Relaxed structures from a DFT study of perovskite SrHfO3 with 2 Y for Hf and 1 O vacancy in 8 formula units; lowest arrangement found, stress-free

They can include metastable forms, forms that only their symmetry keeps from distorting, and reference structures, such as a clean host or a free molecule. Many lattices were held, and may come from another functional. Learned potentials proposed many of the starting structures, and made any amorphous part.

A crystal, started in the perovskite structure (6 Hf, 23 O, 8 Sr and 2 Y atoms), loosely relaxed in PBEsol with the lattice free:
39
Lattice="8.1728 -0.0215 0.0028 -0.0216 8.2405 -0.0115 0.0029 -0.0115 8.2261" pbc="T T T"
O 6.607 2.292 0.047
Sr 8.084 4.306 0.017
O 5.934 5.875 0.015
O 2.316 6.427 0.036
Sr 3.979 0.006 0.125
Sr 8.085 0.074 0.081
O 1.904 1.606 0.065
Sr 3.897 4.395 0.101
O 4.122 2.365 1.576
O 5.924 0.017 1.789
O 1.784 4.149 1.756
O 0 6.497 1.793
Hf 6.135 2.084 2.044
Hf 2.095 2.083 2.069
Hf 2.022 6.195 2.084
Hf 6.147 6.205 2.057
O 4.085 5.941 2.251
O 2.319 0.001 2.416
O 0.036 1.847 2.428
O 6.413 4.158 2.354
O 5.562 1.927 4.035
O 2.494 2.492 4.05
Sr 4.304 4.15 4.007
Sr 0.146 8.079 4.018
Sr 0.11 3.98 4.065
O 1.703 5.936 4.12
O 6.283 6.548 4.103
Sr 4.192 8.112 4.095
O 0.034 1.668 5.608
O 6.425 4.19 5.836
O 4.083 5.76 5.94
O 2.523 8.159 5.89
Y 1.986 2.018 6.136
Y 6.258 2.025 6.121
Hf 2.053 6.183 6.173
Hf 6.107 6.204 6.176
O -0.006 6.554 6.44
O 5.6 8.197 6.465
O 1.838 4.163 6.602

A crystal, started in the perovskite structure (6 Hf, 23 O, 8 Sr and 2 Y atoms), loosely relaxed in PBEsol with the lattice free:
39
Lattice="8.182 -0.022 -0.0137 -0.022 8.2464 0.0075 -0.0137 0.0075 8.2507" pbc="T T T"
Sr 0.208 0.039 0.032
O 5.807 1.798 0.02
Sr 4.135 8.084 0.034
Sr 0.176 3.971 0.125
O 1.818 6.355 0.075
O 6.41 6.728 0.058
O 8.061 1.928 1.676
O 2.512 4.025 1.855
O 5.552 3.974 1.867
O 4.03 6.543 2.003
Hf 6.096 2.133 2.075
Hf 2.022 6.042 2.139
Y 6.158 5.974 2.092
Y 2.127 1.858 2.154
O 0.055 5.37 2.272
O 4.333 1.223 2.397
O 1.466 7.989 2.47
O 6.486 2.247 4.131
Sr 4.051 4.079 4.086
O 2.304 5.797 4.241
Sr 4.046 7.864 4.218
O 1.735 2.29 4.256
O 5.888 6.019 4.26
Sr 0.11 0.167 4.45
Sr 0.074 4.156 4.434
O 5.922 0.014 5.942
O 4.13 2.436 5.96
O 0.033 6.411 5.989
O 2.256 8.196 5.971
Hf 2.13 2.018 6.231
Hf 6.143 2.031 6.237
Hf 2.061 6.128 6.295
Hf 6.183 6.184 6.316
O 0.029 1.8 6.493
O 1.826 4.081 6.554
O 6.463 4.128 6.553
O 4.115 5.981 6.576
Sr 4.008 3.937 8.144
O 2.396 1.697 8.226

A crystal, started in the perovskite structure (6 Hf, 23 O, 8 Sr and 2 Y atoms), loosely relaxed in PBEsol with the lattice free:
39
Lattice="8.2457 0.0005 -0.0234 0.0006 8.2351 -0.03 -0.0234 -0.03 8.2121" pbc="T T T"
O 1.756 5.822 -0.009
Sr 0.12 3.947 0.132
Sr 0.037 8.074 0.052
O 5.89 0.053 1.716
O 0.033 1.723 1.738
O 4.169 5.644 1.741
O 2.531 8.217 1.7
Hf 6.207 2.067 1.946
Y 6.312 6.13 1.932
Hf 2.081 1.997 1.986
Hf 2.155 6.163 1.984
O 4.139 2.303 2.231
O 6.734 4.009 2.154
O 1.795 4.047 2.253
O 0.202 6.624 2.307
Sr 4.212 0.105 3.807
Sr 4.045 4.168 3.9
O 1.783 1.746 4.006
O 6.381 1.839 4.026
Sr 0.051 3.833 4.018
O 2.654 6.379 3.992
Sr 8.145 0.043 4.07
O 6.235 6.431 4.179
O 2.182 4.025 5.739
O 4.051 1.655 5.883
O 5.746 4.146 5.867
Hf 1.993 1.983 6.059
Hf 6.142 2.087 6.088
Y 2.186 6.199 6.109
O 1.404 -0.007 6.244
O 8.165 2.453 6.212
Hf 6.005 6.208 6.174
O 6.442 0.016 6.377
O 4.175 6.455 6.751
O 6.963 5.908 7.905
Sr 4.18 0.274 8.147
O 2.262 2.22 8.121
O 5.846 2.309 8.124
Sr 3.99 4.075 8.081

A crystal, started in the perovskite structure (6 Hf, 23 O, 8 Sr and 2 Y atoms), loosely relaxed in PBEsol with the lattice free:
39
Lattice="8.2325 0.0354 -0.0017 0.0354 8.2514 -0.0057 -0.0017 -0.0057 8.1938" pbc="T T T"
Sr 4.223 0.202 0.019
O 6.321 1.782 0.006
O 1.735 2.358 0.032
O 2.441 5.777 0.016
Sr 0.16 0.295 0.099
Sr 0.153 4.233 0.106
Sr 4.364 4.255 0.117
O 0.158 6.525 1.467
O 2.409 0.079 1.734
O 4.12 2.437 1.827
O 6.54 4.114 1.753
Hf 2.077 2.113 2.049
Hf 2.112 6.236 2.02
Hf 6.178 2.128 2.066
Y 6.3 6.271 2.083
O 0.019 1.782 2.259
O 5.872 0.147 2.432
O 1.78 4.155 2.382
O 4.126 5.909 2.391
Sr 3.931 3.976 3.979
O 1.81 6.725 4.002
Sr 4.005 8.198 3.976
Sr 8.134 0.106 4.055
O 2.338 1.869 4.112
O 5.986 2.515 4.116
Sr 8.159 3.977 4.099
O 7.04 6.138 4.306
O 4.205 5.917 5.516
O 5.913 0.054 5.839
O 8.195 1.838 5.905
O 1.602 4.112 5.869
Y 2.194 6.193 6.089
Hf 6.029 6.222 6.055
Hf 2.041 2.117 6.175
Hf 6.167 2.135 6.151
O 4.096 2.4 6.422
O 6.504 4.221 6.46
O 2.141 0.086 6.57
O 5.898 6.509 8.052

A crystal, started in the perovskite structure (Hf6Sr8Y2O23), relaxed in PBEsol with the lattice free:
{"group": "Pm", "cell": {"a": 8.231, "b": 8.167, "c": 8.247, "beta": 90.62}, "sites": [["Hf", "2c", 0.2446, 0.2518, 0.7482], ["Hf", "2c", 0.2457, 0.2488, 0.2483], ["Hf", "2c", 0.7459, 0.2523, 0.2475], ["O", "1a", 0.2209, 0, 0.209], ["O", "1a", 0.3009, 0, 0.7703], ["O", "1a", 0.7039, 0, 0.6618], ["O", "1a", 0.7899, 0, 0.2785], ["O", "1b", 0.1797, 0.5, 0.729], ["O", "1b", 0.2714, 0.5, 0.2805], ["O", "1b", 0.7031, 0.5, 0.2024], ["O", "2c", 0.0006, 0.2074, 0.7843], ["O", "2c", 0.2141, 0.2152, 0.4973], ["O", "2c", 0.2739, 0.2851, 0.0004], ["O", "2c", 0.4853, 0.3177, 0.7219], ["O", "2c", 0.4945, 0.2151, 0.281], ["O", "2c", 0.7095, 0.2114, 0.0028], ["O", "2c", 0.7778, 0.3146, 0.4888], ["O", "2c", 0.9973, 0.2855, 0.2162], ["Sr", "1a", 0.4612, 0, 0.4963], ["Sr", "1a", 0.4834, 0, 0.0226], ["Sr", "1a", 0.9788, 0, 0.0131], ["Sr", "1a", 0.989, 0, 0.5126], ["Sr", "1b", 0.0134, 0.5, 0.4696], ["Sr", "1b", 0.0314, 0.5, 0.0014], ["Sr", "1b", 0.4895, 0.5, 0.9886], ["Sr", "1b", 0.5132, 0.5, 0.478], ["Y", "2c", 0.7382, 0.2362, 0.7397]]}

A crystal, started in the perovskite structure (Hf6Sr8Y2O23), relaxed in r2SCAN+rVV10 with the lattice free:
{"group": "Pm", "cell": {"a": 8.244, "b": 8.172, "c": 8.262, "beta": 90.5}, "sites": [["Hf", "2c", 0.2447, 0.2521, 0.7481], ["Hf", "2c", 0.2456, 0.2486, 0.248], ["Hf", "2c", 0.7458, 0.2523, 0.2477], ["O", "1a", 0.2218, 0, 0.2123], ["O", "1a", 0.2991, 0, 0.7682], ["O", "1a", 0.7039, 0, 0.665], ["O", "1a", 0.7867, 0, 0.2794], ["O", "1b", 0.1812, 0.5, 0.7303], ["O", "1b", 0.2703, 0.5, 0.2766], ["O", "1b", 0.7066, 0.5, 0.202], ["O", "2c", 0.001, 0.2092, 0.7839], ["O", "2c", 0.2147, 0.2182, 0.4971], ["O", "2c", 0.2737, 0.2816, 0.0002], ["O", "2c", 0.4848, 0.3169, 0.7223], ["O", "2c", 0.4944, 0.2178, 0.2803], ["O", "2c", 0.7103, 0.213, 0.0033], ["O", "2c", 0.7775, 0.3138, 0.4883], ["O", "2c", 0.9973, 0.283, 0.2166], ["Sr", "1a", 0.4634, 0, 0.4955], ["Sr", "1a", 0.4835, 0, 0.0202], ["Sr", "1a", 0.9805, 0, 0.0126], ["Sr", "1a", 0.9893, 0, 0.5114], ["Sr", "1b", 0.0141, 0.5, 0.4705], ["Sr", "1b", 0.028, 0.5, 0.0019], ["Sr", "1b", 0.4888, 0.5, 0.9912], ["Sr", "1b", 0.5105, 0.5, 0.4779], ["Y", "2c", 0.7384, 0.2376, 0.7401]]}

A crystal, started in the perovskite structure (Hf6Sr8Y2O23), relaxed in LDA with the lattice free:
{"group": "Pm", "cell": {"a": 8.159, "b": 8.09, "c": 8.177, "beta": 90.68}, "sites": [["Hf", "2c", 0.2447, 0.2518, 0.7481], ["Hf", "2c", 0.2457, 0.2488, 0.2482], ["Hf", "2c", 0.7459, 0.2522, 0.2479], ["O", "1a", 0.2201, 0, 0.2066], ["O", "1a", 0.3025, 0, 0.7709], ["O", "1a", 0.7044, 0, 0.6601], ["O", "1a", 0.7922, 0, 0.2785], ["O", "1b", 0.1781, 0.5, 0.7281], ["O", "1b", 0.2727, 0.5, 0.2822], ["O", "1b", 0.7008, 0.5, 0.2031], ["O", "2c", 0.0006, 0.2066, 0.7867], ["O", "2c", 0.2123, 0.2137, 0.4973], ["O", "2c", 0.2754, 0.2867, 0.0002], ["O", "2c", 0.4853, 0.319, 0.7204], ["O", "2c", 0.4946, 0.2136, 0.2827], ["O", "2c", 0.7074, 0.211, 0.0029], ["O", "2c", 0.7795, 0.3154, 0.4891], ["O", "2c", 0.9971, 0.2871, 0.2146], ["Sr", "1a", 0.4599, 0, 0.4974], ["Sr", "1a", 0.4825, 0, 0.0237], ["Sr", "1a", 0.9772, 0, 0.0142], ["Sr", "1a", 0.9879, 0, 0.5142], ["Sr", "1b", 0.0147, 0.5, 0.4686], ["Sr", "1b", 0.0318, 0.5, 0.9996], ["Sr", "1b", 0.491, 0.5, 0.9871], ["Sr", "1b", 0.5147, 0.5, 0.4768], ["Y", "2c", 0.7383, 0.2368, 0.7398]]}
